Relaxed surfaces of TaZrBC (Cmcm)

Miller indices refer to the conventional cell with roughly a = 3.3 Å, b = 18.5 Å, c = 3.2 Å. A slab's termination, or an adsorbate's site, needn't be the most stable one. Unless it was free, the lattice is the bulk crystal's, which may come from another functional.

A (111) slab (8 B, 8 C, 8 Ta and 8 Zr atoms), relaxed in RPBE:
32
Lattice="4.6778 0 0 -1.2014 9.2191 0 0 0 22.9699" pbc="T T F"
B 4.17 0.15 7.653
Ta 1.824 0.799 7.74
C 1.876 2.919 7.765
Zr 4.217 2.979 7.922
C -0.449 5.343 8.027
Zr 1.887 5.232 8.15
B 1.906 8.091 8.362
Ta -0.476 7.43 8.519
B 0.651 9.171 9.931
Ta 4.211 0.577 9.958
Zr 1.9 2.719 10.207
C 4.236 2.708 10.174
Zr -0.427 4.98 10.449
C 1.914 5.021 10.407
Ta 1.91 7.153 10.673
B -0.407 7.845 10.825
B 3.065 8.814 12.145
Ta 1.95 0.287 12.297
Zr 4.287 2.46 12.521
C 1.946 2.42 12.562
C -0.376 4.732 12.796
Zr 1.96 4.721 12.762
Ta -0.351 6.864 13.012
B 2.008 7.488 13.039
Ta 4.336 0.01 14.451
B 0.753 8.569 14.608
Zr 1.973 2.208 14.819
C 4.309 2.097 14.943
Zr -0.357 4.461 15.048
C 1.984 4.521 15.205
Ta 2.036 6.641 15.229
B -0.31 7.29 15.317

A (111) slab with CO added as an adsorbate (16 B, 17 C, 1 O, 16 Ta and 16 Zr atoms), relaxed in RPBE with the first 32 atoms held:
66
Lattice="-9.3556 0 0 -3.4764 -9.2191 0 0 0 22.9699" pbc="T T F"
B -8.662 -9.069 6.403
B -3.984 -9.069 6.403
Ta -11.008 -8.42 6.49
Ta -6.33 -8.42 6.49
C -10.956 -6.3 6.515
C -6.278 -6.3 6.515
Zr -8.615 -6.24 6.672
Zr -3.937 -6.24 6.672
C -8.603 -3.876 6.777
C -3.925 -3.876 6.777
Zr -6.267 -3.987 6.9
Zr -1.589 -3.987 6.9
B -6.248 -1.128 7.112
B -1.57 -1.128 7.112
Ta -8.63 -1.789 7.269
Ta -3.952 -1.789 7.269
Ta -8.621 -8.642 8.708
Ta -3.943 -8.642 8.708
B -7.503 -0.048 8.681
B -2.825 -0.048 8.681
C -8.596 -6.511 8.924
C -3.918 -6.511 8.924
Zr -10.932 -6.5 8.957
Zr -6.254 -6.5 8.957
C -10.918 -4.198 9.157
Zr -8.581 -4.239 9.199
C -6.241 -4.198 9.157
Zr -3.903 -4.239 9.199
Ta -6.244 -2.066 9.423
Ta -1.566 -2.066 9.423
B -8.561 -1.374 9.575
B -3.883 -1.374 9.575
B -5.077 -0.401 10.876
B -0.397 -0.434 10.913
Ta -10.868 -8.919 11.019
Ta -6.201 -8.924 11.027
C -10.88 -6.792 11.306
Zr -8.536 -6.759 11.262
C -6.197 -6.801 11.302
Zr -3.859 -6.751 11.257
Zr -10.867 -4.508 11.511
Zr -6.195 -4.503 11.506
C -3.845 -4.502 11.532
C -8.533 -4.487 11.557
Ta -3.85 -2.376 11.726
Ta -8.51 -2.357 11.776
B -6.176 -1.691 11.827
B -1.486 -1.665 11.882
B -7.251 -0.742 13.147
Ta -8.444 -9.21 13.179
B -2.661 -0.745 13.177
Ta -3.768 -9.211 13.29
Zr -10.833 -6.993 13.561
Zr -6.161 -7.008 13.554
C -8.495 -7.129 13.69
C -3.827 -7.128 13.689
Zr -8.497 -4.787 13.799
Zr -3.818 -4.783 13.783
C -10.836 -4.744 13.942
C -6.157 -4.73 13.948
Ta -6.029 -2.627 13.971
B -3.769 -1.939 14.017
Ta -1.534 -2.613 14.148
B -8.245 -1.919 14.127
C -9.377 -1.244 14.999
O -0.837 -1.838 15.902

A (111) slab with CO added as an adsorbate (16 B, 17 C, 1 O, 16 Ta and 16 Zr atoms), relaxed in RPBE with the first 32 atoms held:
66
Lattice="-9.3556 0 0 -3.4764 -9.2191 0 0 0 22.9699" pbc="T T F"
B -8.662 -9.069 6.403
B -3.984 -9.069 6.403
Ta -11.008 -8.42 6.49
Ta -6.33 -8.42 6.49
C -10.956 -6.3 6.515
C -6.278 -6.3 6.515
Zr -8.615 -6.24 6.672
Zr -3.937 -6.24 6.672
C -8.603 -3.876 6.777
C -3.925 -3.876 6.777
Zr -6.267 -3.987 6.9
Zr -1.589 -3.987 6.9
B -6.248 -1.128 7.112
B -1.57 -1.128 7.112
Ta -8.63 -1.789 7.269
Ta -3.952 -1.789 7.269
Ta -8.621 -8.642 8.708
Ta -3.943 -8.642 8.708
B -7.503 -0.048 8.681
B -2.825 -0.048 8.681
C -8.596 -6.511 8.924
C -3.918 -6.511 8.924
Zr -10.932 -6.5 8.957
Zr -6.254 -6.5 8.957
C -10.918 -4.198 9.157
Zr -8.581 -4.239 9.199
C -6.241 -4.198 9.157
Zr -3.903 -4.239 9.199
Ta -6.244 -2.066 9.423
Ta -1.566 -2.066 9.423
B -8.561 -1.374 9.575
B -3.883 -1.374 9.575
B -5.085 -0.452 10.871
B -0.412 -0.4 10.896
Ta -10.887 -8.924 11.042
Ta -6.198 -8.919 11.026
Zr -8.533 -6.742 11.249
C -10.876 -6.796 11.297
C -6.195 -6.784 11.305
Zr -3.859 -6.754 11.261
Zr -10.882 -4.496 11.518
C -8.517 -4.484 11.541
Zr -6.17 -4.498 11.524
C -3.843 -4.497 11.576
Ta -8.535 -2.369 11.735
Ta -3.821 -2.352 11.797
B -6.173 -1.711 11.838
B -1.492 -1.683 11.839
Ta -8.516 -9.14 13.13
B -7.314 -0.816 13.242
B -2.594 -0.615 13.199
Ta -0.281 -0.017 13.2
Zr -10.822 -6.986 13.548
Zr -6.174 -7.024 13.553
C -3.828 -7.164 13.703
C -8.51 -7.093 13.682
Zr -8.477 -4.73 13.784
Zr -3.805 -4.852 13.9
C -10.766 -4.76 13.856
C -6.163 -4.76 13.914
B -8.473 -2.018 14.047
Ta -5.962 -2.648 14.085
Ta -1.515 -2.636 14.092
B -3.774 -1.487 14.098
C -3.988 -2.709 15
O -2.997 -3.419 15.591

A (111) slab with CO added as an adsorbate (16 B, 17 C, 1 O, 16 Ta and 16 Zr atoms), relaxed in RPBE with the first 32 atoms held:
66
Lattice="-9.3556 0 0 -3.4764 -9.2191 0 0 0 22.9699" pbc="T T F"
B -8.662 -9.069 6.403
B -3.984 -9.069 6.403
Ta -11.008 -8.42 6.49
Ta -6.33 -8.42 6.49
C -10.956 -6.3 6.515
C -6.278 -6.3 6.515
Zr -8.615 -6.24 6.672
Zr -3.937 -6.24 6.672
C -8.603 -3.876 6.777
C -3.925 -3.876 6.777
Zr -6.267 -3.987 6.9
Zr -1.589 -3.987 6.9
B -6.248 -1.128 7.112
B -1.57 -1.128 7.112
Ta -8.63 -1.789 7.269
Ta -3.952 -1.789 7.269
Ta -8.621 -8.642 8.708
Ta -3.943 -8.642 8.708
B -7.503 -0.048 8.681
B -2.825 -0.048 8.681
C -8.596 -6.511 8.924
C -3.918 -6.511 8.924
Zr -10.932 -6.5 8.957
Zr -6.254 -6.5 8.957
C -10.918 -4.198 9.157
Zr -8.581 -4.239 9.199
C -6.241 -4.198 9.157
Zr -3.903 -4.239 9.199
Ta -6.244 -2.066 9.423
Ta -1.566 -2.066 9.423
B -8.561 -1.374 9.575
B -3.883 -1.374 9.575
B -5.086 -0.419 10.885
B -0.421 -0.404 10.913
Ta -6.216 -8.922 11.035
Ta -10.881 -8.937 11.052
C -10.886 -6.803 11.312
Zr -8.548 -6.754 11.27
C -6.207 -6.792 11.311
Zr -3.868 -6.764 11.268
Zr -10.87 -4.524 11.504
Zr -6.194 -4.496 11.507
C -3.848 -4.498 11.544
C -8.535 -4.482 11.551
Ta -3.828 -2.37 11.745
Ta -8.506 -2.351 11.765
B -6.135 -1.757 11.771
B -1.493 -1.658 11.832
Ta -8.496 -9.212 13.184
Ta -3.8 -9.206 13.228
B -2.712 -0.699 13.244
B -7.409 -0.634 13.393
Zr -10.849 -7.021 13.577
Zr -6.182 -7.001 13.563
C -8.509 -7.128 13.69
C -3.845 -7.124 13.689
Zr -8.513 -4.762 13.809
Zr -3.815 -4.768 13.795
C -6.162 -4.695 13.945
C -10.842 -4.724 13.962
Ta -6.103 -2.582 13.96
Ta -1.417 -2.582 14.039
B -3.8 -1.903 14.039
B -8.412 -1.965 14.054
C -1.293 -1.383 15.796
O -1.233 -0.75 16.773
